Relaxed surfaces of La2Al4O9 (Pbam)

Miller indices refer to the conventional cell with roughly a = 7.7 Å, b = 8.5 Å, c = 5.7 Å. A slab's termination, or an adsorbate's site, needn't be the most stable one. Unless it was free, the lattice is the bulk crystal's, which may come from another functional.

A (021) slab with H added as an adsorbate (24 Al, 1 H, 12 La and 54 O atoms, net moment 1 μB), relaxed in RPBE with the first 60 atoms held:
91
Lattice="7.7518 0 0 0 14.4006 0 0 0 25.3072" pbc="T T F"
O 2.849 2.626 6.518
O 1.027 9.827 6.518
O 5.025 4.991 6.573
O 6.603 12.191 6.573
La 6.73 3.545 7.209
O 0.641 5.162 7.245
La 4.898 10.745 7.209
O 3.235 12.362 7.245
O 4.815 0.191 7.279
O 6.812 7.392 7.279
Al 3.714 1.535 7.548
Al 0.162 8.736 7.548
La 2.754 4.48 7.641
Al 5.473 6.336 7.59
La 1.122 11.68 7.641
Al 6.155 13.536 7.59
O 4.065 7.028 8.341
O 7.563 14.228 8.341
O 2.536 0.567 8.511
O 1.34 7.767 8.511
O 4.715 2.629 8.616
O 6.913 9.829 8.616
Al 0.194 6.285 8.731
Al 3.681 13.485 8.731
O 0.528 2.81 8.91
O 6.353 5.239 8.931
O 3.348 10.01 8.91
O 5.275 12.439 8.931
Al 0.896 1.054 9.075
Al 2.98 8.254 9.075
O 1.194 5.359 10.015
O 2.682 12.559 10.015
O 4.663 0.198 10.336
Al 4.966 1.972 10.303
O 6.965 7.399 10.336
Al 6.661 9.173 10.303
Al 0 3.904 10.576
Al 3.876 11.104 10.576
O 0.787 0.503 10.747
O 3.089 7.703 10.747
O 6.601 2.423 10.911
La 5.08 6.036 10.929
O 5.027 9.623 10.911
La 6.548 13.237 10.929
O 3.876 2.789 11.404
O 0 9.989 11.404
O 1.151 3.154 11.896
La 1.204 6.741 11.878
O 2.725 10.354 11.896
La 2.672 13.941 11.878
O 6.965 5.074 12.06
O 4.663 12.274 12.06
Al 0 1.673 12.231
Al 3.876 8.873 12.231
Al 2.785 3.605 12.504
O 3.089 5.379 12.471
Al 1.091 10.805 12.504
O 0.787 12.579 12.471
O 6.558 0.218 12.792
O 5.07 7.419 12.792
Al 4.96 11.596 13.74
Al 6.89 4.672 13.814
O 2.565 7.707 13.76
O 4.649 9.824 13.772
Al 4.006 6.471 13.959
Al 7.637 13.696 13.954
O 3.095 2.979 14.189
O 7.249 2.994 14.249
O 0.799 10.217 14.189
O 1.684 14.051 14.268
O 5.215 5.094 14.352
O 0.189 6.078 14.359
O 6.589 12.221 14.362
La 6.662 8.459 14.882
O 3.737 12.107 14.892
Al 1.63 6.726 15.152
Al 3.99 4.133 15.28
La 1.241 1.772 15.37
O 2.906 5.548 15.399
O 7.239 0.287 15.518
La 5.125 1.211 15.501
La 2.805 9.717 15.491
Al 7.663 11.262 15.492
O 4.523 7.621 15.636
Al 2.515 13.16 15.611
O 1.242 8.088 16.146
O 6.576 10.126 16.224
O 1.367 11.929 16.244
O 3.172 0.241 16.324
H 4.388 7.033 16.396
O 4.673 3.107 16.484

A (021) slab with H added as an adsorbate (24 Al, 1 H, 12 La and 54 O atoms, net moment 1 μB), relaxed in RPBE with the first 60 atoms held:
91
Lattice="7.7518 0 0 0 14.4006 0 0 0 25.3072" pbc="T T F"
O 2.849 2.626 6.518
O 1.027 9.827 6.518
O 5.025 4.991 6.573
O 6.603 12.191 6.573
La 6.73 3.545 7.209
O 0.641 5.162 7.245
La 4.898 10.745 7.209
O 3.235 12.362 7.245
O 4.815 0.191 7.279
O 6.812 7.392 7.279
Al 3.714 1.535 7.548
Al 0.162 8.736 7.548
La 2.754 4.48 7.641
Al 5.473 6.336 7.59
La 1.122 11.68 7.641
Al 6.155 13.536 7.59
O 4.065 7.028 8.341
O 7.563 14.228 8.341
O 2.536 0.567 8.511
O 1.34 7.767 8.511
O 4.715 2.629 8.616
O 6.913 9.829 8.616
Al 0.194 6.285 8.731
Al 3.681 13.485 8.731
O 0.528 2.81 8.91
O 6.353 5.239 8.931
O 3.348 10.01 8.91
O 5.275 12.439 8.931
Al 0.896 1.054 9.075
Al 2.98 8.254 9.075
O 1.194 5.359 10.015
O 2.682 12.559 10.015
O 4.663 0.198 10.336
Al 4.966 1.972 10.303
O 6.965 7.399 10.336
Al 6.661 9.173 10.303
Al 0 3.904 10.576
Al 3.876 11.104 10.576
O 0.787 0.503 10.747
O 3.089 7.703 10.747
O 6.601 2.423 10.911
La 5.08 6.036 10.929
O 5.027 9.623 10.911
La 6.548 13.237 10.929
O 3.876 2.789 11.404
O 0 9.989 11.404
O 1.151 3.154 11.896
La 1.204 6.741 11.878
O 2.725 10.354 11.896
La 2.672 13.941 11.878
O 6.965 5.074 12.06
O 4.663 12.274 12.06
Al 0 1.673 12.231
Al 3.876 8.873 12.231
Al 2.785 3.605 12.504
O 3.089 5.379 12.471
Al 1.091 10.805 12.504
O 0.787 12.579 12.471
O 6.558 0.218 12.792
O 5.07 7.419 12.792
O 2.665 7.902 13.486
Al 6.814 4.53 13.728
Al 4.752 11.803 13.762
O 1.351 0.382 13.868
O 7.217 2.774 13.872
O 4.393 10.063 13.918
Al 3.935 6.513 13.978
Al 7.511 13.751 14.129
O 3.002 2.977 14.199
O 5.172 5.016 14.239
O 0.791 10.15 14.167
O 6.38 12.262 14.344
O 0.148 5.742 14.449
O 3.659 13.069 14.413
La 6.643 8.202 15.106
Al 3.995 4.118 15.232
Al 7.569 11.25 15.242
Al 2.232 13.701 15.194
La 4.916 1.151 15.262
O 2.92 5.534 15.343
O 4.501 7.602 15.491
La 2.716 9.064 15.482
O 0.908 12.618 15.5
O 7.055 0.471 15.598
La 0.971 2.112 15.648
Al 1.249 5.876 15.834
O 2.679 0.619 16.249
O 1.047 7.595 16.221
O 4.804 3.039 16.321
O 6.765 10.095 16.258
H 0.879 4.615 16.854

A (021) slab with H added as an adsorbate (24 Al, 1 H, 12 La and 54 O atoms, net moment 1 μB), relaxed in RPBE with the first 60 atoms held:
91
Lattice="7.7518 0 0 0 14.4006 0 0 0 25.3072" pbc="T T F"
O 2.849 2.626 6.518
O 1.027 9.827 6.518
O 5.025 4.991 6.573
O 6.603 12.191 6.573
La 6.73 3.545 7.209
O 0.641 5.162 7.245
La 4.898 10.745 7.209
O 3.235 12.362 7.245
O 4.815 0.191 7.279
O 6.812 7.392 7.279
Al 3.714 1.535 7.548
Al 0.162 8.736 7.548
La 2.754 4.48 7.641
Al 5.473 6.336 7.59
La 1.122 11.68 7.641
Al 6.155 13.536 7.59
O 4.065 7.028 8.341
O 7.563 14.228 8.341
O 2.536 0.567 8.511
O 1.34 7.767 8.511
O 4.715 2.629 8.616
O 6.913 9.829 8.616
Al 0.194 6.285 8.731
Al 3.681 13.485 8.731
O 0.528 2.81 8.91
O 6.353 5.239 8.931
O 3.348 10.01 8.91
O 5.275 12.439 8.931
Al 0.896 1.054 9.075
Al 2.98 8.254 9.075
O 1.194 5.359 10.015
O 2.682 12.559 10.015
O 4.663 0.198 10.336
Al 4.966 1.972 10.303
O 6.965 7.399 10.336
Al 6.661 9.173 10.303
Al 0 3.904 10.576
Al 3.876 11.104 10.576
O 0.787 0.503 10.747
O 3.089 7.703 10.747
O 6.601 2.423 10.911
La 5.08 6.036 10.929
O 5.027 9.623 10.911
La 6.548 13.237 10.929
O 3.876 2.789 11.404
O 0 9.989 11.404
O 1.151 3.154 11.896
La 1.204 6.741 11.878
O 2.725 10.354 11.896
La 2.672 13.941 11.878
O 6.965 5.074 12.06
O 4.663 12.274 12.06
Al 0 1.673 12.231
Al 3.876 8.873 12.231
Al 2.785 3.605 12.504
O 3.089 5.379 12.471
Al 1.091 10.805 12.504
O 0.787 12.579 12.471
O 6.558 0.218 12.792
O 5.07 7.419 12.792
O 6.95 2.654 13.71
Al 6.61 4.418 13.727
Al 4.747 11.814 13.797
O 1.407 0.463 13.872
Al 3.951 6.464 13.938
Al 7.578 13.742 14.106
O 2.956 2.968 14.196
O 4.396 10.109 14.152
O 0.757 10.159 14.184
O 2.138 6.789 14.265
O 4.972 4.968 14.352
O 6.393 12.299 14.364
O 3.702 13.198 14.407
La 5.131 1.161 14.839
O 0.055 4.859 14.945
Al 2.24 13.786 15.153
Al 7.593 11.305 15.28
La 6.447 8.383 15.418
La 2.572 8.915 15.356
O 7.139 0.546 15.528
La 0.83 2.485 15.455
Al 3.874 3.967 15.47
O 4.34 7.457 15.497
O 0.949 12.68 15.451
Al 1.316 5.914 15.627
O 4.982 2.848 16.205
O 2.459 4.69 16.264
O 0.673 7.426 16.298
O 2.64 0.639 16.37
O 6.872 10.251 16.442
H 2.82 0.447 17.299

A (021) slab (24 Al, 12 La and 54 O atoms), relaxed in RPBE with the first 60 atoms held:
90
Lattice="7.7518 0 0 0 14.4006 0 0 0 25.3072" pbc="T T F"
O 2.849 2.626 6.518
O 1.027 9.827 6.518
O 5.025 4.991 6.573
O 6.603 12.191 6.573
La 6.73 3.545 7.209
O 0.641 5.162 7.245
La 4.898 10.745 7.209
O 3.235 12.362 7.245
O 4.815 0.191 7.279
O 6.812 7.392 7.279
Al 3.714 1.535 7.548
Al 0.162 8.736 7.548
La 2.754 4.48 7.641
Al 5.473 6.336 7.59
La 1.122 11.68 7.641
Al 6.155 13.536 7.59
O 4.065 7.028 8.341
O 7.563 14.228 8.341
O 2.536 0.567 8.511
O 1.34 7.767 8.511
O 4.715 2.629 8.616
O 6.913 9.829 8.616
Al 0.194 6.285 8.731
Al 3.681 13.485 8.731
O 0.528 2.81 8.91
O 6.353 5.239 8.931
O 3.348 10.01 8.91
O 5.275 12.439 8.931
Al 0.896 1.054 9.075
Al 2.98 8.254 9.075
O 1.194 5.359 10.015
O 2.682 12.559 10.015
O 4.663 0.198 10.336
Al 4.966 1.972 10.303
O 6.965 7.399 10.336
Al 6.661 9.173 10.303
Al 0 3.904 10.576
Al 3.876 11.104 10.576
O 0.787 0.503 10.747
O 3.089 7.703 10.747
O 6.601 2.423 10.911
La 5.08 6.036 10.929
O 5.027 9.623 10.911
La 6.548 13.237 10.929
O 3.876 2.789 11.404
O 0 9.989 11.404
O 1.151 3.154 11.896
La 1.204 6.741 11.878
O 2.725 10.354 11.896
La 2.672 13.941 11.878
O 6.965 5.074 12.06
O 4.663 12.274 12.06
Al 0 1.673 12.231
Al 3.876 8.873 12.231
Al 2.785 3.605 12.504
O 3.089 5.379 12.471
Al 1.091 10.805 12.504
O 0.787 12.579 12.471
O 6.558 0.218 12.792
O 5.07 7.419 12.792
Al 6.856 4.523 13.732
Al 4.773 11.724 13.733
O 1.399 0.338 13.878
O 7.224 2.767 13.897
O 2.478 7.54 13.876
O 4.404 9.969 13.898
Al 4.071 6.492 14.077
Al 7.558 13.691 14.076
O 3.035 2.948 14.192
O 0.84 10.148 14.191
O 5.217 5.01 14.296
O 6.412 12.21 14.298
O 0.191 5.746 14.467
O 3.689 12.953 14.465
La 4.996 1.095 15.165
Al 1.597 6.441 15.217
La 6.633 8.296 15.166
Al 2.279 13.64 15.219
Al 4.038 4.041 15.258
Al 7.591 11.24 15.26
O 2.939 5.388 15.525
O 0.941 12.584 15.53
O 7.109 0.414 15.562
La 1.021 2.031 15.598
O 4.52 7.616 15.562
La 2.856 9.232 15.599
O 2.726 0.586 16.236
O 1.15 7.785 16.235
O 4.9 2.949 16.29
O 6.727 10.148 16.292

A (111) slab (40 Al, 20 La and 90 O atoms), relaxed in r2SCAN with the first 58 atoms held:
150
Lattice="9.497 0 0 3.3799 9.5622 0 0 0 35.4276" pbc="T T F"
Al 6.62 4.572 13.791
O 7.261 0.235 13.998
O 10.118 7.155 14.131
O 2.515 0.695 14.243
La 4.871 1.006 14.398
O 3.68 3.111 14.529
Al 1.862 2.516 14.749
Al 8.3 7.297 14.749
O 9.637 1.782 14.832
Al 5.293 8.741 14.923
O 10.768 4.376 15.182
O 6.018 4.834 15.432
O 6.578 7.63 15.409
La 3.662 5.134 15.607
La 11.31 8.417 15.82
O 8.393 5.921 16.019
O 8.954 8.718 15.995
O 4.203 9.175 16.246
Al 9.678 4.81 16.504
O 1.955 2.207 16.596
Al 9.729 1.473 16.678
Al 6.671 6.254 16.678
O 7.911 0.878 16.898
La 6.72 2.983 17.029
O 9.076 3.294 17.184
O 4.853 6.396 17.296
O 4.33 3.754 17.43
Al 8.351 8.979 17.636
O 4.106 0.913 17.714
O 10.544 5.695 17.714
Al 3.24 2.41 17.791
O 7.261 7.635 17.998
O 6.738 4.993 18.131
O 12.012 8.095 18.243
La 4.871 8.406 18.398
O 9.797 0.949 18.529
Al 7.979 0.354 18.749
Al 4.921 5.135 18.749
O 9.637 9.182 18.832
Al 11.41 6.579 18.923
O 7.388 2.214 19.182
O 2.638 2.671 19.432
O 3.198 5.468 19.409
La 9.779 2.972 19.607
La 7.93 6.255 19.82
O 5.013 3.759 20.019
O 5.574 6.555 19.995
O 10.32 7.013 20.246
Al 6.298 2.648 20.504
O 8.072 0.045 20.596
Al 3.291 4.092 20.678
Al 9.729 8.873 20.678
O 7.911 8.278 20.898
La 3.34 0.821 21.029
O 5.696 1.131 21.184
O 10.97 4.234 21.296
O 0.95 1.592 21.43
Al 4.971 6.817 21.636
O 2.062 0.487 7.708
La 4.977 3.174 7.905
O 7.203 4.062 7.993
O 2.917 4.278 8.222
O 6.074 7.229 8.272
Al 6.932 5.656 8.776
La 3.787 6.768 8.803
Al 6.223 8.898 8.781
Al 0.865 0.828 8.928
O 5.18 5.044 9.086
O 8.376 6.579 9.132
O 8.62 0.707 9.26
O 11.129 7.596 9.338
Al 2.16 3.809 9.73
O 1.269 2.277 9.817
O 5.773 2.281 9.774
Al 9.877 6.495 9.912
O 4.76 8.986 9.932
O 7.429 9.419 9.937
La 8.177 3.032 10.012
O 10.33 4.835 10.26
Al 11.279 9.053 10.352
O 6.971 5.03 10.678
Al 5.076 1.02 10.779
O 3.501 3.96 10.896
Al 5.149 4.806 10.918
O 4.626 6.537 11.113
O 6.497 0.088 11.263
La 7.208 7.295 11.507
O 9.57 7.04 11.562
O 11.915 8.325 11.881
La 1.412 0.853 12.069
O 8.827 1.971 12.109
O 4.191 1.676 12.162
Al 3.59 7.091 12.436
O 5.298 4.282 12.635
Al 3.647 3.405 12.657
Al 10.091 8.431 12.731
O 1.864 2.977 12.898
La 10.149 5.082 12.96
O 2.942 5.684 13.237
O 8.229 8.541 13.28
O 7.731 5.867 13.397
O 4.553 8.106 13.479
Al 8.223 1.72 13.744
O 7.09 2.918 14.221
O 4.502 8.471 21.207
Al 9.486 0.107 21.684
O 7.039 3.283 21.949
O 3.861 5.522 22.03
O 3.362 2.848 22.147
O 8.649 5.705 22.191
La 10.94 6.307 22.468
O 9.728 8.412 22.53
Al 1.5 2.958 22.696
O 6.293 7.107 22.792
Al 7.944 7.984 22.771
Al 8.002 4.298 22.991
O 4.02 0.15 23.266
O 12.261 9.418 23.319
La 6.8 0.974 23.358
O 9.174 3.064 23.546
La 4.383 4.094 23.92
O 2.021 4.349 23.865
O 1.714 1.739 24.165
O 6.965 4.852 24.314
Al 6.443 6.583 24.509
O 8.09 7.429 24.531
Al 3.135 0.807 24.649
O 4.62 6.359 24.749
Al 9.809 2.336 25.076
O 10.758 6.554 25.168
La 3.414 8.357 25.416
O 4.162 1.97 25.491
O 6.832 2.403 25.496
Al 11.211 4.894 25.515
O 10.322 9.112 25.611
Al 9.431 7.58 25.697
O 5.818 9.108 25.654
O 9.959 3.793 26.09
O 9.088 1.12 26.167
O 3.215 4.81 26.295
O 6.411 6.345 26.342
Al 7.346 0.999 26.499
Al 5.368 2.491 26.646
La 7.804 4.621 26.624
Al 4.659 5.733 26.651
O 5.517 4.16 27.156
O 8.674 7.111 27.206
O 4.388 7.327 27.434
La 6.614 8.215 27.522
O 6.149 1.34 27.719

A (021) slab (48 Al, 24 La and 108 O atoms), relaxed in r2SCAN with the first 60 atoms held:
180
Lattice="7.6219 0 0 0 14.1123 0 0 0 35.2303" pbc="T T F"
O 1.175 0.715 14.574
O 2.636 7.771 14.574
Al 6.543 4.44 14.84
Al 4.89 11.496 14.84
O 6.847 2.699 14.874
O 4.586 9.755 14.874
Al 3.811 6.343 15.112
Al 0 13.399 15.112
O 3.036 3.01 15.293
O 0.775 10.066 15.293
La 4.963 1.356 15.438
O 4.942 4.885 15.44
La 6.47 8.412 15.438
O 6.491 11.941 15.44
O 0 5.247 15.927
O 3.811 12.303 15.927
La 1.152 2.081 16.415
O 2.68 5.608 16.413
La 2.659 9.137 16.415
O 1.131 12.664 16.413
O 6.847 0.427 16.56
O 4.586 7.483 16.56
Al 3.811 4.15 16.741
Al 0 11.206 16.741
O 3.036 0.738 16.979
Al 1.079 6.053 17.013
O 0.775 7.794 16.979
Al 2.732 13.109 17.013
O 4.986 2.722 17.279
O 6.447 9.779 17.279
O 2.636 3.222 17.951
O 1.175 10.278 17.951
Al 4.89 6.947 18.217
Al 6.543 14.003 18.217
O 4.586 5.206 18.251
O 6.847 12.262 18.251
Al 3.811 1.794 18.49
Al 0 8.85 18.49
O 0.775 5.517 18.67
O 3.036 12.573 18.67
O 4.942 0.336 18.817
La 6.47 3.863 18.815
O 6.491 7.392 18.817
La 4.963 10.919 18.815
O 0 0.697 19.304
O 3.811 7.754 19.304
O 2.68 1.059 19.791
La 2.659 4.588 19.792
O 1.131 8.115 19.791
La 1.152 11.644 19.792
O 4.586 2.934 19.938
O 6.847 9.99 19.938
Al 0 6.657 20.118
Al 3.811 13.713 20.118
Al 1.079 1.504 20.39
O 0.775 3.245 20.356
Al 2.732 8.56 20.39
O 3.036 10.301 20.356
O 6.447 5.229 20.656
O 4.986 12.286 20.656
O 2.802 2.751 7.789
O 1.009 9.807 7.789
O 4.91 5.16 7.868
O 6.523 12.216 7.868
O 5.216 1.001 8.163
O 6.217 8.057 8.163
Al 5.177 6.735 8.436
Al 6.255 13.791 8.436
O 0.325 5.324 8.503
O 3.486 12.38 8.503
La 6.409 3.545 8.589
La 5.024 10.601 8.589
Al 3.689 1.675 8.783
Al 0.122 8.731 8.783
La 2.519 4.562 8.898
La 1.292 11.619 8.898
O 3.908 6.991 9.558
O 7.525 14.047 9.558
O 2.616 0.556 9.655
O 1.195 7.612 9.655
O 4.358 2.816 10.05
O 7.075 9.872 10.05
O 0.681 2.801 10.077
Al 0.109 6.123 10.114
O 3.129 9.857 10.077
Al 3.702 13.18 10.114
Al 1.027 1.09 10.307
Al 2.784 8.147 10.307
O 6.445 4.78 10.531
O 4.988 11.836 10.531
O 4.708 0.214 11.152
O 1.258 5.238 11.172
O 6.725 7.27 11.152
O 2.553 12.294 11.172
Al 4.856 1.95 11.54
Al 6.577 9.006 11.54
Al 0.042 3.814 11.664
Al 3.769 10.87 11.664
O 0.83 0.581 11.977
La 4.859 5.881 11.984
O 2.981 7.637 11.977
La 6.574 12.937 11.984
O 6.471 2.412 12.058
O 4.962 9.468 12.058
O 3.798 2.162 12.917
O 0.013 9.218 12.917
O 1.139 3.094 12.984
O 2.672 10.15 12.984
La 1.143 6.601 13.099
La 2.668 13.657 13.099
O 6.841 5.004 13.168
O 4.592 12.06 13.168
Al 7.617 1.649 13.36
Al 3.816 8.705 13.36
O 3.07 5.177 13.534
O 0.741 12.233 13.534
Al 2.749 3.417 13.62
Al 1.062 10.473 13.62
O 6.468 0.201 13.858
O 4.965 7.257 13.858
O 1.154 5.743 21.373
O 2.657 12.799 21.373
Al 4.873 2.527 21.611
Al 6.559 9.584 21.611
O 4.552 0.767 21.697
O 6.881 7.823 21.697
Al 0.005 4.295 21.87
Al 3.806 11.351 21.87
O 0.781 0.94 22.062
La 4.954 6.399 22.131
O 3.03 7.996 22.062
La 6.479 13.455 22.131
O 6.483 2.85 22.246
O 4.95 9.906 22.246
O 3.824 3.782 22.313
O 7.609 10.838 22.313
La 2.763 0.063 23.246
O 1.151 3.532 23.173
La 1.048 7.119 23.246
O 2.66 10.589 23.173
O 6.792 5.363 23.253
O 4.641 12.42 23.253
Al 7.58 2.13 23.566
Al 3.853 9.187 23.566
Al 2.766 3.994 23.69
Al 1.045 11.051 23.69
O 6.364 0.706 24.059
O 2.914 5.73 24.078
O 5.069 7.762 24.059
O 0.897 12.786 24.078
O 1.177 1.164 24.699
O 2.634 8.22 24.699
Al 6.595 4.854 24.924
Al 4.838 11.91 24.924
Al 3.92 6.877 25.116
Al 7.513 13.933 25.116
O 3.264 3.128 25.181
O 6.94 3.143 25.153
O 0.547 10.184 25.181
O 4.492 10.199 25.153
O 5.006 5.388 25.575
O 6.427 12.444 25.575
O 0.097 6.009 25.672
O 3.714 13.065 25.672
La 5.103 1.382 26.333
La 6.33 8.438 26.333
Al 3.933 4.269 26.447
Al 7.5 11.325 26.447
La 1.213 2.399 26.641
La 2.598 9.455 26.641
O 7.297 0.62 26.727
O 4.136 7.676 26.727
Al 1.367 6.265 26.794
Al 2.444 13.321 26.794
O 2.406 4.943 27.068
O 1.405 11.999 27.068
O 2.712 0.784 27.362
O 4.82 3.193 27.441
O 1.099 7.84 27.362
O 6.613 10.249 27.441
